Relaxed structures: GdOH

Biaxial strain was applied to GdOH in the (0001) plane. Positive strain is tensile. Indices refer to the conventional cell of the ordered crystal (R-3m). On the cubic axes of the simpler crystal in which H and O aren't told apart, (0001) is of the type {111}. The atoms and the rest of the lattice relaxed, so that the only stress is the imposed one.

GdOH (R-3m), -1.5% biaxial strain in the (0001) plane, spin-polarized, relaxed in PBEsol (VASP):
{"group": "R-3m", "cell": {"a": 3.739, "c": 18.893}, "sites": [["Gd", "6c", 0, 0, 0.2445], ["H", "6c", 0, 0, 0.3679], ["O", "6c", 0, 0, 0.1196]]}

GdOH (R-3m), -1.5% biaxial strain in the (0001) plane, spin-polarized, relaxed in r2SCAN (VASP):
{"group": "R-3m", "cell": {"a": 3.768, "c": 19.067}, "sites": [["Gd", "6c", 0, 0, 0.2444], ["H", "6c", 0, 0, 0.3679], ["O", "6c", 0, 0, 0.1198]]}

GdOH (R-3m), +1.5% biaxial strain in the (0001) plane, spin-polarized, relaxed in PBEsol (VASP):
{"group": "R-3m", "cell": {"a": 3.852, "c": 18.49}, "sites": [["Gd", "6c", 0, 0, 0.2437], ["H", "6c", 0, 0, 0.37], ["O", "6c", 0, 0, 0.1186]]}

GdOH (R-3m), +1.5% biaxial strain in the (0001) plane, spin-polarized, relaxed in r2SCAN (VASP):
{"group": "R-3m", "cell": {"a": 3.882, "c": 18.663}, "sites": [["Gd", "6c", 0, 0, 0.2436], ["H", "6c", 0, 0, 0.3697], ["O", "6c", 0, 0, 0.1189]]}

GdOH (R-3m), +3% biaxial strain in the (0001) plane, spin-polarized, relaxed in PBEsol (VASP):
{"group": "R-3m", "cell": {"a": 3.909, "c": 18.301}, "sites": [["Gd", "6c", 0, 0, 0.2434], ["H", "6c", 0, 0, 0.371], ["O", "6c", 0, 0, 0.1182]]}

GdOH (R-3m), +3% biaxial strain in the (0001) plane, spin-polarized, relaxed in r2SCAN (VASP):
{"group": "R-3m", "cell": {"a": 3.94, "c": 18.478}, "sites": [["Gd", "6c", 0, 0, 0.2433], ["H", "6c", 0, 0, 0.3707], ["O", "6c", 0, 0, 0.1185]]}

GdOH (R-3m), +3% biaxial strain in the (0001) plane, other dimensions held, spin-polarized, relaxed in PBEsol (VASP):
{"group": "R-3m", "cell": {"a": 3.909, "c": 18.684}, "sites": [["Gd", "6c", 0, 0, 0.2427], ["H", "6c", 0, 0, 0.3704], ["O", "6c", 0, 0, 0.1192]]}

GdOH (R-3m), +3% biaxial strain in the (0001) plane, other dimensions held, spin-polarized, relaxed in r2SCAN (VASP):
{"group": "R-3m", "cell": {"a": 3.94, "c": 18.856}, "sites": [["Gd", "6c", 0, 0, 0.2426], ["H", "6c", 0, 0, 0.3702], ["O", "6c", 0, 0, 0.1195]]}
